Relaxed structures from a DFT study of F on O's site next to interstitial H in SiO2 (P3221)

They can include metastable forms and reference structures, such as a clean host or a free molecule. Learned potentials proposed many of the starting structures, and made any amorphous part.

A periodic cell (FHO95Si48, charge +2), relaxed in HSE06:
145
Lattice="-12.4556 4.3147 0 -2.4911 -12.9442 0 7.4733 4.3147 10.9336" pbc="T T T"
Si -8.691 -6.328 0.027
Si -8.71 2.25 0.025
Si -6.191 -10.697 0.057
O -2.371 -6.098 0.737
O -4.84 -1.787 0.676
O -7.288 2.525 0.713
O -4.795 -10.443 0.825
O -7.321 -6.051 0.822
O -9.807 -1.801 0.802
O -12.231 2.497 0.757
Si -1.313 -9.571 0.943
O -12.305 -2.619 0.938
O -2.359 -2.465 0.878
O -12.258 -5.701 1.047
O -4.832 -6.86 1.066
O -9.853 -6.744 1.069
O -7.31 -2.557 1.069
O -9.759 1.719 1.137
O -4.805 1.764 1.106
O -2.272 -10.764 1.406
Si -1.209 -6.609 1.695
Si -3.731 -2.241 1.735
Si -6.223 2.042 1.822
Si -6.208 -6.566 1.859
Si -8.686 -2.294 1.856
Si -11.154 1.995 1.879
Si -3.783 -10.813 2.007
Si -11.153 -6.49 1.96
O -1.674 -8.261 2.152
O -11.733 -7.899 2.476
O 0.722 -3.684 2.518
O -4.124 -3.609 2.485
O -6.704 0.675 2.511
O -6.664 -7.944 2.553
O -9.159 -3.666 2.557
O -1.585 0.694 2.633
O -3.506 -1.076 2.814
O -6.067 3.202 2.926
O -0.989 -5.656 2.957
O -5.964 -5.432 2.977
O -8.516 -1.162 2.987
O 1.447 -1.157 2.981
O -3.759 -9.642 3.134
O -10.894 -5.519 3.217
Si -7.617 -8.655 3.645
Si -2.586 -8.668 3.616
Si -5.05 -4.285 3.634
Si -10.063 4.29 3.647
Si -0.14 -4.434 3.66
Si -2.6 -0.056 3.663
Si -7.6 -0.02 3.654
Si -9.961 -4.331 3.784
O -3.187 -7.3 4.134
O -8.566 -7.55 4.336
O -5.996 -3.183 4.326
O -1.142 -3.384 4.354
O -8.557 1.066 4.357
O -3.536 1.052 4.353
O 1.482 1.062 4.417
O -10.884 -3.234 4.515
O -1.53 -9.334 4.602
O -9.068 3.611 4.713
O 0.833 -5.054 4.772
O -4.094 -4.938 4.767
O -1.735 -0.85 4.755
O -6.625 -0.668 4.765
O -4.197 3.577 4.753
O -8.95 -4.973 4.857
Si -3.533 -6.308 5.385
Si -8.586 -6.413 5.477
Si -1.239 -2.206 5.47
Si -6.137 -2.035 5.452
Si -8.652 2.24 5.457
Si -3.678 2.225 5.455
Si 1.388 2.282 5.459
Si 1.369 -6.346 5.566
O -7.127 -6.268 6.128
O 0.197 -1.921 6.135
O -2.244 2.519 6.128
O -2.173 -6.04 6.19
O -4.717 -1.791 6.162
O -7.225 2.468 6.17
O 2.791 2.582 6.197
O -9.697 -1.638 6.294
O -4.619 -7.007 6.358
O -2.285 -2.649 6.618
O -7.208 -2.488 6.578
O 2.718 -2.49 6.573
O -4.722 1.755 6.59
O 0.273 1.952 6.557
O -7.175 6.116 6.608
O 0.301 -6.807 6.688
Si -6.003 -6.768 7.153
Si -1.151 -6.533 7.34
Si 1.287 -2.264 7.274
Si -8.586 -2.168 7.328
Si -3.683 -2.241 7.309
Si -6.145 2.035 7.279
Si 3.849 2.04 7.291
Si -1.168 2.115 7.256
O -1.568 0.718 7.946
O -4.004 4.839 7.903
O -1.676 -7.901 8.005
O -9.123 -3.564 7.972
O -6.613 0.692 8.043
O 3.313 0.697 7.981
O 0.848 -3.607 8.05
O -4.272 -3.504 8.126
O -5.823 -5.63 8.279
O 1.391 -1.057 8.343
O -3.482 -1.041 8.353
O -6.012 3.211 8.383
O -1.1 3.274 8.375
O -1.054 -5.386 8.464
O 4.043 3.149 8.484
O 4.084 -5.467 8.568
Si 2.385 -8.57 9.039
Si -5.006 4.278 9.031
Si -5.12 -4.446 9.08
Si -2.52 0.037 9.051
Si 2.311 0.043 9.069
Si -0.161 4.362 9.098
Si -0.093 -4.296 9.16
Si -7.575 0.104 9.181
F -6.359 -3.633 9.708
O 3.852 -3.104 9.735
O -3.452 1.164 9.731
O 1.371 1.171 9.726
O -5.905 5.474 9.68
O -1.106 5.479 9.776
O 1.516 -7.589 9.922
O -1.017 -3.214 9.906
H -8.003 -4.429 10.037
O 6.096 3.706 10.117
O 0.865 -5.041 10.23
O -1.624 -0.663 10.189
O 3.208 -0.62 10.247
O -4.163 3.642 10.247
O 0.73 3.662 10.243
O -4.269 -4.993 10.318
O -6.668 -0.34 10.463
Si 3.679 -2.004 10.902
Si 6.363 2.165 10.896
Si -3.658 2.253 10.883
Si 1.213 2.273 10.894

A periodic cell (FHO95Si48), relaxed in HSE06:
145
Lattice="-12.4556 4.3147 0 -2.4911 -12.9442 0 7.4733 4.3147 10.9336" pbc="T T T"
Si -8.61 -6.43 0.001
Si -3.67 -6.353 0.035
Si -8.677 2.212 0.007
O -12.244 -6.071 0.645
O -12.205 2.446 0.622
O -4.743 -10.464 0.715
O -4.705 -1.786 0.689
O -7.255 2.484 0.712
O -7.22 -6.187 0.765
O -2.257 -6.067 0.753
F -9.481 -1.557 0.812
O -2.252 -11.129 1.13
O -9.756 -6.8 1.069
O -7.158 -2.598 1.11
O -2.234 -2.528 1.129
O -9.734 1.743 1.132
O -4.753 1.79 1.098
O -4.716 -6.799 1.175
O -12.223 -2.449 1.158
Si -3.676 -10.891 1.841
Si -11.183 -6.547 1.765
Si -3.659 -2.251 1.826
Si -11.174 2.035 1.791
Si -6.166 2.057 1.82
Si -6.139 -6.572 1.889
Si -1.2 -6.546 1.88
Si -8.539 -2.268 1.856
O -9.204 -3.616 2.407
O -11.671 -7.916 2.459
O -1.682 -7.932 2.537
O -4.166 -3.602 2.539
O -6.57 -7.942 2.615
O 0.777 -3.601 2.554
O -6.625 0.703 2.565
O -1.651 0.697 2.571
O 1.379 -1.064 2.848
O -3.561 -9.72 2.944
O -11.06 -5.402 2.893
O -3.533 -1.091 2.938
O -6.023 3.246 2.899
O -6.044 -5.38 2.976
O -1.083 -5.414 3.017
O -8.353 -1.233 3.062
Si -10.112 -4.29 3.563
Si -10.119 4.326 3.566
Si -7.587 -8.626 3.662
Si -2.621 -8.622 3.65
Si -5.092 -4.279 3.673
Si -0.135 -4.296 3.683
Si -7.528 -0.008 3.694
Si -2.61 0.007 3.669
O -8.534 -7.5 4.315
O -3.554 -7.511 4.345
O -11.035 -3.178 4.271
O -8.592 1.037 4.299
O 1.428 1.117 4.303
O -6.003 -3.156 4.389
O -1.077 -3.203 4.397
O -3.565 1.104 4.363
O -9.158 -4.972 4.674
O -9.194 3.586 4.659
O -1.683 -9.314 4.764
O -4.15 -4.983 4.777
O 0.816 -4.985 4.789
O -1.7 -0.687 4.803
O -4.233 3.602 4.818
O -6.578 -0.611 4.851
Si 1.291 -6.383 5.433
Si -8.668 -6.321 5.407
Si -8.703 2.234 5.376
Si 1.292 2.252 5.441
Si -3.686 -6.363 5.469
Si -6.14 -2.012 5.524
Si -1.196 -2.043 5.508
Si -3.715 2.24 5.499
O -7.237 2.486 5.987
O -7.246 -6.034 6.108
O -9.738 -1.84 6.138
O -2.271 -6.128 6.198
O 0.242 -1.773 6.18
O -2.291 2.52 6.193
O 2.709 2.5 6.161
O -4.726 -1.78 6.254
O 0.222 -6.888 6.531
O 2.731 -2.508 6.548
O 0.214 1.773 6.536
O -7.236 6.164 6.532
O -4.778 -6.833 6.556
O -7.236 -2.474 6.615
O -4.779 1.763 6.621
O -2.235 -2.503 6.652
Si -6.205 -6.538 7.236
Si -6.259 2.066 7.193
Si -1.176 -6.609 7.279
Si -8.686 -2.255 7.283
Si 1.319 -2.25 7.28
Si -1.191 2.044 7.273
Si 3.801 2.058 7.261
Si -3.657 -2.249 7.365
O -6.812 0.73 7.908
O -4.252 5.053 7.915
O -1.654 -7.962 8.007
O 3.315 -7.942 7.993
O 0.833 -3.611 7.989
O -1.663 0.667 7.955
O 3.361 0.677 7.966
O -4.143 -3.619 8.054
O -6.211 3.319 8.208
O -0.995 -5.453 8.386
O -6.048 -5.405 8.368
O 3.821 -5.393 8.387
O 1.48 -1.104 8.4
O -1.026 3.184 8.396
O 3.927 3.206 8.387
O -3.518 -1.099 8.492
Si -5.221 4.333 8.979
Si 2.375 -8.643 9.101
Si -5.109 -4.341 9.124
Si -0.072 -4.349 9.101
Si -7.663 0.006 9.077
Si -2.489 -0.036 9.142
Si 2.423 0 9.091
Si -0.109 4.289 9.116
O 1.43 -7.554 9.812
O -6.069 -3.266 9.837
O 1.492 1.122 9.773
H -5.669 1.421 9.832
O -6.123 5.414 9.759
O -1.058 5.387 9.811
O -1.031 -3.309 9.861
O 3.919 -3.215 9.872
O -3.251 1.056 10.024
O -4.316 3.495 10.024
O -6.704 -0.752 10.131
O -1.466 -0.767 10.136
O -4.197 -5.058 10.24
O 0.886 -5.03 10.202
O 3.332 -0.686 10.234
O 5.793 3.614 10.226
O 0.813 3.607 10.253
Si -4.495 1.949 10.489
Si 1.316 -6.398 10.927
Si -6.201 -2.069 10.903
Si 1.35 2.244 10.918
Si 6.27 2.233 10.903

A periodic cell (FHO95Si48, charge -2), relaxed in HSE06:
145
Lattice="-12.4556 4.3147 0 -2.4911 -12.9442 0 7.4733 4.3147 10.9336" pbc="T T T"
Si -14.063 -6.721 0.048
Si -8.817 -6.401 0.015
Si -6.1 -10.632 0.068
F -13.781 -8.28 0.698
O -9.774 -1.858 0.675
O -4.818 -1.741 0.74
O -7.207 2.555 0.676
O -4.756 -10.246 0.805
O -7.45 -6.17 0.844
O -2.363 -6.135 0.765
O -12.317 2.27 0.793
O -10.035 -6.794 0.966
O -4.892 -6.842 1.019
O -12.669 -6.125 0.971
O -2.373 -2.632 1.012
O -12.29 -2.536 1.013
O -7.283 -2.557 1.073
O -4.737 1.819 1.132
O -9.716 1.946 1.064
Si -3.424 -10.769 1.683
Si -11.419 -6.567 1.804
Si -6.254 -6.596 1.832
Si -1.208 -6.563 1.802
Si -8.7 -2.293 1.792
Si -3.705 -2.233 1.802
Si -11.119 2.063 1.835
Si -6.166 2.078 1.809
O -1.566 0.767 2.375
O -9.173 -3.642 2.523
O -4.227 -3.559 2.548
O -6.685 0.712 2.498
O -11.595 -7.962 2.63
O -6.651 -7.952 2.601
O -1.638 -7.854 2.636
O -11.394 0.634 2.562
O -0.977 -5.335 2.826
O -11.066 -5.431 2.933
O -6.044 -5.422 2.919
O -8.542 -1.111 2.877
O -3.422 -1.063 2.863
O -3.512 -9.721 3
O 1.429 -1.157 3.018
O -6.059 3.216 2.955
Si -2.457 0.079 3.496
Si -10.12 -4.355 3.624
Si -5.123 -4.32 3.642
Si -0.007 -4.306 3.589
Si -7.608 -0.016 3.6
Si -7.601 -8.656 3.693
Si -2.584 -8.63 3.684
Si -10.078 4.281 3.685
O -0.919 -3.138 4.22
O -11.031 -3.237 4.347
O -8.559 1.053 4.336
O -3.443 1.11 4.265
O -8.515 -7.551 4.426
O -3.536 -7.547 4.424
O -6.091 -3.268 4.378
O 1.451 1.068 4.421
O -1.52 -0.614 4.628
O -9.157 -5.029 4.734
O -4.14 -5.011 4.714
O -6.66 -0.727 4.692
O -1.612 -9.304 4.794
O 0.789 -5.046 4.779
O -9.148 3.569 4.814
O -4.2 3.569 4.806
Si -1.098 -1.989 5.337
Si -3.659 2.189 5.433
Si 1.302 -6.405 5.47
Si -8.642 -6.349 5.493
Si -3.661 -6.345 5.48
Si -6.185 -2.067 5.454
Si -8.666 2.189 5.479
Si 1.335 2.267 5.486
O -4.744 -1.793 6.104
O 0.28 -1.765 6.144
O -2.226 -6.075 6.161
O -7.217 -6.041 6.178
O -9.728 -1.821 6.153
O -7.229 2.381 6.174
O -2.267 2.502 6.183
O 2.759 2.527 6.196
O -2.225 -2.467 6.375
O -4.734 1.633 6.505
O 0.242 -6.864 6.598
O -4.729 -6.748 6.614
O 2.723 -2.59 6.596
O -7.244 -2.489 6.582
O 0.26 1.847 6.616
O -7.199 6.171 6.644
Si -3.619 -2.279 7.159
Si -1.182 -6.565 7.286
Si -6.145 -6.444 7.325
Si -8.66 -2.227 7.306
Si 1.309 -2.248 7.286
Si -6.124 1.945 7.275
Si -1.179 2.079 7.291
Si 3.824 2.115 7.332
O -3.992 -3.71 7.782
O -1.696 -7.921 7.988
O 3.308 -7.921 7.982
O 0.767 -3.566 8.025
O -1.618 0.709 8
O 3.362 0.741 8.036
O -4.128 5.13 8.029
O -6.581 0.656 8.102
O 3.885 -5.326 8.336
O -3.442 -1.133 8.277
O -5.919 3.207 8.259
O -1.04 -5.418 8.404
O -6.001 -5.266 8.402
O 1.476 -1.06 8.365
O -1.091 3.251 8.397
O 3.918 3.289 8.429
Si -4.966 -4.153 9.026
Si -5.058 4.305 9.049
Si -0.134 -4.31 9.139
Si -2.589 -0.03 9.056
Si 2.395 0.031 9.11
Si -0.146 4.344 9.108
Si 2.438 -8.605 9.154
Si -7.585 -0.043 9.2
O -5.611 -2.836 9.576
O 3.904 -3.151 9.744
O -3.559 1.053 9.75
O 1.44 1.132 9.797
O -6.075 5.301 9.791
O -1.064 5.44 9.827
O 1.543 -7.514 9.921
O -1.104 -3.246 9.853
O -4.019 -4.948 10.084
O -4.12 3.583 10.143
H 4.616 -7.2 10.236
O 0.81 -5.007 10.23
O -1.657 -0.701 10.184
O 5.832 3.502 10.185
O 0.778 3.63 10.22
O 3.284 -0.664 10.253
O -6.831 -0.74 10.384
Si 3.73 -2.073 10.911
Si 6.248 2.138 10.914
Si -3.709 2.206 10.865
Si 1.269 2.271 10.924
Si -1.161 6.669 10.88

A periodic cell (FHO95Si48, charge +2), relaxed in DD-r2SCAN (41.7% exact exchange):
145
Lattice="-12.2604 4.2471 0 -2.4521 -12.7414 0 7.3562 4.2471 10.7833" pbc="T T T"
Si -8.541 -6.194 0.013
Si -8.552 2.246 0.017
Si -6.089 -10.497 0.051
O -4.709 -1.745 0.619
O -7.144 -5.953 0.742
O -2.283 -5.992 0.695
O -9.592 -1.769 0.734
O -11.984 2.458 0.695
O -7.118 2.496 0.66
O -4.67 -10.265 0.753
Si -1.269 -9.426 0.925
O -2.268 -2.43 0.928
O -12.025 -5.607 1.01
O -12.059 -2.57 0.974
O -4.699 -6.762 1.092
O -9.636 -6.639 1.095
O -7.135 -2.511 1.097
O -9.549 1.699 1.15
O -4.676 1.745 1.143
O -2.199 -10.622 1.39
Si -1.17 -6.509 1.687
Si -3.666 -2.229 1.716
Si -6.099 -6.49 1.821
Si -8.534 -2.277 1.825
Si -10.959 1.95 1.845
Si -6.114 1.992 1.8
Si -10.957 -6.407 1.936
Si -3.71 -10.668 1.952
O -1.646 -8.138 2.125
O -11.55 -7.808 2.415
O -4.103 -3.599 2.407
O -6.626 0.623 2.433
O -6.6 -7.865 2.458
O 0.706 -3.653 2.452
O -9.037 -3.646 2.481
O -1.599 0.643 2.535
O -3.492 -1.109 2.834
O -6.01 3.11 2.936
O -0.995 -5.578 2.955
O -5.907 -5.396 2.972
O -8.416 -1.18 2.98
O 1.404 -1.16 2.96
O -3.697 -9.527 3.088
O -10.747 -5.46 3.205
Si -7.531 -8.513 3.59
Si -2.571 -8.521 3.569
Si -0.158 -4.345 3.614
Si -5.008 -4.226 3.58
Si -7.511 -0.019 3.599
Si -2.592 -0.047 3.609
Si -9.929 4.232 3.595
Si -9.834 -4.254 3.727
O -3.205 -7.17 4.055
O -8.451 -7.375 4.235
O -5.937 -3.103 4.232
O -3.505 1.093 4.245
O -1.146 -3.267 4.253
O -8.45 1.092 4.256
O 1.433 1.099 4.31
O -10.75 -3.131 4.396
O -1.53 -9.133 4.585
O -4.054 -4.825 4.727
O -1.722 -0.77 4.73
O -6.548 -0.62 4.728
O -8.957 3.599 4.692
O -4.15 3.58 4.72
O 0.793 -4.917 4.753
O -8.84 -4.843 4.828
Si -3.472 -6.184 5.313
Si -8.44 -6.28 5.399
Si -1.203 -2.128 5.392
Si -6.029 -1.982 5.372
Si -8.503 2.229 5.382
Si -3.606 2.228 5.373
Si 1.377 2.274 5.387
Si 1.359 -6.216 5.484
O -6.973 -6.152 6.005
O -2.081 -5.945 6.047
O 0.247 -1.873 6.008
O -4.592 -1.757 6.027
O -7.063 2.433 6.042
O -2.161 2.498 5.999
O 2.792 2.542 6.085
O -9.493 -1.614 6.158
O -4.5 -6.862 6.342
O 2.725 -2.456 6.523
O -7.04 -2.448 6.53
O -4.598 1.735 6.527
O 0.312 1.915 6.509
O -7.016 6.014 6.548
O 0.347 -6.699 6.632
O -2.198 -2.591 6.56
Si -5.91 -6.661 7.072
Si -1.12 -6.451 7.228
Si 1.281 -2.25 7.171
Si -8.438 -2.155 7.224
Si -3.615 -2.222 7.201
Si -6.033 1.981 7.174
Si 3.805 1.984 7.194
Si -1.141 2.064 7.153
O -1.672 -7.817 7.844
O -9 -3.542 7.827
O 3.243 0.644 7.84
O -1.582 0.671 7.792
O -3.975 4.737 7.765
O 0.807 -3.597 7.889
O -6.529 0.636 7.886
O -4.23 -3.498 7.951
O -5.804 -5.561 8.231
O -3.466 -1.063 8.282
O 1.345 -1.083 8.269
O -5.941 3.119 8.304
O -1.111 3.186 8.294
O -1.074 -5.339 8.373
O 3.962 3.063 8.4
O 3.985 -5.411 8.475
Si 2.319 -8.435 8.911
Si -2.522 0.047 8.924
Si 2.252 0.038 8.948
Si -4.961 4.215 8.908
Si -5.073 -4.362 8.963
Si -0.133 -4.222 9.021
Si -7.473 0.093 9.044
Si -0.181 4.296 8.965
O -3.442 1.196 9.55
O -5.855 5.42 9.511
F -6.271 -3.505 9.567
O 3.788 -3.028 9.576
O 1.329 1.187 9.562
O -1.104 5.438 9.601
O 1.453 -7.422 9.739
O -1.041 -3.103 9.701
H 4.348 -8.539 9.952
O 5.974 3.69 10.013
O 0.804 -4.909 10.129
O -1.635 -0.59 10.09
O 3.139 -0.58 10.139
O -4.126 3.635 10.142
O 0.702 3.645 10.127
O -4.217 -4.871 10.198
O -6.568 -0.319 10.321
Si -3.591 2.249 10.73
Si 6.274 2.151 10.742
Si 1.213 2.263 10.742
Si 3.643 -1.955 10.755

A periodic cell (FHO95Si48), relaxed in DD-r2SCAN (41.7% exact exchange):
145
Lattice="-12.2604 4.2471 0 -2.4521 -12.7414 0 7.3562 4.2471 10.7833" pbc="T T T"
Si -6.049 -10.519 0.003
Si -8.458 -6.313 0.009
Si -3.601 -6.221 0.05
Si -8.526 2.204 0.003
O -12.008 -5.985 0.609
O -11.979 2.412 0.589
O -4.618 -10.297 0.671
O -7.047 -6.108 0.716
O -2.18 -5.947 0.725
O -4.604 -1.76 0.66
O -7.092 2.446 0.664
F -9.326 -1.526 0.774
O -9.552 -6.694 1.109
O -7.032 -2.555 1.116
O -2.165 -2.489 1.149
O -9.54 1.722 1.145
O -4.628 1.754 1.133
O -2.17 -10.973 1.167
O -4.587 -6.698 1.214
O -12.001 -2.431 1.161
Si -10.994 -6.472 1.75
Si -3.609 -10.749 1.825
Si -8.425 -2.252 1.824
Si -3.599 -2.243 1.809
Si -10.987 1.98 1.769
Si -6.06 1.995 1.798
Si -6.026 -6.503 1.873
Si -1.17 -6.466 1.86
O -9.097 -3.597 2.336
O -11.502 -7.841 2.396
O -1.689 -7.85 2.459
O -4.127 -3.597 2.471
O 0.748 -3.594 2.482
O -6.555 0.64 2.488
O -1.666 0.641 2.503
O -6.489 -7.871 2.551
O -10.919 -5.358 2.897
O 1.337 -1.093 2.856
O -5.959 3.144 2.907
O -3.529 -9.617 2.953
O -1.073 -5.381 3.025
O -5.979 -5.343 2.98
O -8.275 -1.247 3.045
O -3.512 -1.125 2.95
Si -9.985 -4.224 3.518
Si -9.981 4.255 3.526
Si -7.495 -8.502 3.622
Si -2.605 -8.491 3.603
Si -5.04 -4.221 3.63
Si -0.148 -4.233 3.638
Si -7.452 -0.016 3.637
Si -2.604 -0.001 3.63
O -8.423 -7.353 4.23
O -10.888 -3.091 4.186
O -8.493 1.055 4.204
O 1.388 1.141 4.21
O -3.523 -7.362 4.258
O -5.932 -3.077 4.305
O -1.079 -3.117 4.299
O -3.545 1.111 4.289
O -9.033 -4.857 4.642
O -9.068 3.569 4.646
O -1.663 -9.122 4.731
O -4.102 -4.871 4.751
O 0.794 -4.865 4.768
O -6.514 -0.575 4.808
O -1.689 -0.638 4.776
O -4.186 3.578 4.797
Si -8.513 -6.199 5.336
Si -8.555 2.212 5.308
Si 1.293 -6.259 5.366
Si -3.609 -6.245 5.4
Si -1.161 -1.993 5.434
Si -3.644 2.222 5.439
Si 1.301 2.246 5.365
Si -6.031 -1.959 5.452
O -7.077 2.426 5.869
O -7.075 -5.933 5.984
O -9.526 -1.808 6.017
O 2.732 2.468 6.035
O -2.179 -6.032 6.076
O 0.286 -1.75 6.064
O -4.604 -1.732 6.129
O -2.203 2.473 6.077
O 0.279 -6.779 6.49
O -4.65 -6.728 6.514
O 2.738 -2.477 6.504
O 0.276 1.755 6.486
O -7.062 6.072 6.493
O -2.155 -2.473 6.593
O -7.069 -2.433 6.576
O -4.659 1.744 6.589
Si -6.093 -6.455 7.137
Si -6.153 2.014 7.104
Si -1.139 -6.532 7.185
Si -8.53 -2.236 7.191
Si 1.313 -2.241 7.188
Si -1.144 1.985 7.174
Si 3.764 2.008 7.169
Si -3.586 -2.228 7.261
O -1.623 0.598 7.799
O 3.287 0.632 7.829
O -6.713 0.681 7.79
O -4.214 4.938 7.764
O -1.649 -7.887 7.856
O 3.246 -7.853 7.856
O -4.111 -3.592 7.901
O 0.8 -3.599 7.853
O -6.163 3.249 8.122
O -5.982 -5.36 8.295
O -1.003 -5.416 8.321
O 3.737 -5.337 8.311
O 1.435 -1.126 8.326
O -1.031 3.086 8.325
O 3.844 3.122 8.316
O -3.469 -1.116 8.41
Si -5.183 4.283 8.851
Si 2.312 -8.498 8.984
Si -5.057 -4.269 8.999
Si -0.1 -4.283 8.985
Si -7.57 0.011 8.968
Si -2.447 -0.035 9.01
Si 2.356 0.004 8.972
Si -0.133 4.221 8.991
O 1.378 -7.383 9.639
O 1.437 1.148 9.603
O -1.065 5.345 9.635
O -6.061 5.396 9.584
O -6.005 -3.178 9.671
O -1.052 -3.217 9.686
O 3.835 -3.113 9.711
H -5.581 1.404 9.712
O -3.185 1.105 9.821
O -4.298 3.491 9.927
O -1.451 -0.71 10.048
O -4.145 -4.932 10.132
O 0.84 -4.902 10.12
O -6.637 -0.705 10.055
O 3.247 -0.625 10.144
O 5.674 3.615 10.141
O 0.78 3.598 10.152
Si -4.418 1.944 10.353
Si -6.096 -2.023 10.768
Si 1.328 2.233 10.77
Si 6.176 2.232 10.761

A periodic cell (FHO95Si48, charge -2), relaxed in DD-r2SCAN (41.7% exact exchange):
145
Lattice="-12.2604 4.2471 0 -2.4521 -12.7414 0 7.3562 4.2471 10.7833" pbc="T T T"
Si -8.657 -6.259 0.013
Si -6.086 -1.989 0
Si -6.002 -10.427 0.088
Si -13.834 -6.595 0.066
O -9.558 -1.823 0.624
O -7.037 2.514 0.642
F -13.54 -8.152 0.69
O -2.25 -6.017 0.708
O -4.676 -1.718 0.687
O -12.065 2.221 0.723
O -4.652 -10.046 0.787
O -7.258 -6.059 0.769
O -12.421 -6.028 0.931
O -9.809 -6.673 1.014
O -4.74 -6.724 1.07
O -2.271 -2.62 1.072
O -12.027 -2.507 1.055
O -7.108 -2.51 1.117
O -9.506 1.922 1.1
O -4.616 1.785 1.177
Si -3.368 -10.606 1.678
Si -11.214 -6.483 1.797
Si -6.135 -6.512 1.809
Si -1.163 -6.486 1.782
Si -8.546 -2.278 1.774
Si -3.63 -2.227 1.79
Si -10.928 2.013 1.811
Si -6.058 2.021 1.803
O -1.564 0.722 2.303
O -6.603 0.657 2.442
O -6.584 -7.87 2.516
O -1.651 -7.78 2.55
O -9.054 -3.627 2.452
O -4.2 -3.543 2.486
O -11.23 0.59 2.507
O -11.417 -7.885 2.571
O -5.985 -5.383 2.936
O -0.971 -5.305 2.851
O -8.439 -1.135 2.889
O -3.39 -1.081 2.87
O -3.485 -9.617 3.021
O -10.917 -5.387 2.96
O 1.376 -1.16 3
O -5.995 3.124 2.969
Si -2.44 0.083 3.45
Si -7.51 -8.514 3.647
Si -2.576 -8.49 3.642
Si -9.984 -4.279 3.587
Si -5.085 -4.25 3.608
Si -0.022 -4.238 3.557
Si -7.523 -0.015 3.565
Si -9.947 4.217 3.64
O -0.926 -3.053 4.133
O -8.46 1.083 4.245
O -3.409 1.139 4.176
O -8.398 -7.38 4.337
O -3.511 -7.376 4.324
O -6.039 -3.17 4.291
O -10.885 -3.134 4.251
O 1.407 1.107 4.316
O -1.51 -0.56 4.6
O -9.03 -4.891 4.723
O -4.11 -4.88 4.707
O -6.594 -0.667 4.691
O -1.61 -9.101 4.775
O 0.771 -4.912 4.773
O -9.044 3.553 4.8
O -4.147 3.562 4.777
Si -1.063 -1.934 5.269
Si 1.298 -6.279 5.406
Si -8.49 -6.215 5.431
Si -3.595 -6.217 5.414
Si -6.084 -2.01 5.396
Si -8.521 2.178 5.413
Si -3.579 2.188 5.36
Si 1.333 2.266 5.411
O -2.146 -5.978 6.048
O -9.522 -1.808 6.041
O -4.626 -1.763 5.985
O 0.331 -1.74 6.029
O -7.054 -5.933 6.075
O -7.068 2.35 6.051
O -2.174 2.481 6.063
O 2.77 2.501 6.071
O -2.14 -2.426 6.335
O -4.607 1.618 6.454
O 0.285 -6.753 6.553
O -4.606 -6.649 6.572
O 2.732 -2.555 6.557
O -7.079 -2.454 6.555
O 0.312 1.824 6.565
O -7.038 6.082 6.599
Si -3.55 -2.258 7.068
Si -1.152 -6.482 7.195
Si -6.032 -6.366 7.239
Si -8.511 -2.219 7.225
Si 1.304 -2.24 7.196
Si -6.014 1.891 7.175
Si -1.138 2.032 7.192
Si 3.775 2.071 7.237
O -3.958 -3.678 7.659
O -1.608 0.658 7.841
O -1.688 -7.837 7.85
O 3.246 -7.839 7.868
O 0.737 -3.561 7.884
O -6.502 0.595 7.946
O 3.28 0.699 7.892
O -4.086 5.004 7.886
O -3.412 -1.145 8.204
O -5.855 3.107 8.203
O -1.055 -5.372 8.336
O 3.781 -5.273 8.267
O -5.918 -5.227 8.344
O 1.426 -1.085 8.299
O -1.091 3.158 8.329
O 3.823 3.213 8.353
Si -4.908 -4.087 8.917
Si -2.573 -0.013 8.928
Si -5.012 4.239 8.936
Si 2.365 -8.463 9.05
Si -0.167 -4.236 9.021
Si 2.331 0.032 8.99
Si -0.164 4.277 8.993
Si -7.49 -0.042 9.076
O -5.564 -2.773 9.423
O 3.837 -3.062 9.589
O -3.523 1.103 9.566
O 1.388 1.15 9.636
O -6.023 5.265 9.613
O -1.121 -3.132 9.665
O -1.068 5.397 9.664
O 1.494 -7.334 9.759
O -3.952 -4.816 9.99
H 4.514 -7.077 10.14
O -1.661 -0.624 10.089
O 3.217 -0.611 10.15
O 5.682 3.48 10.121
O -4.092 3.582 10.068
O 0.75 3.616 10.128
O 0.749 -4.872 10.156
O -6.737 -0.699 10.269
Si -3.63 2.202 10.723
Si -1.119 6.591 10.741
Si 3.703 -2.009 10.77
Si 6.156 2.115 10.777
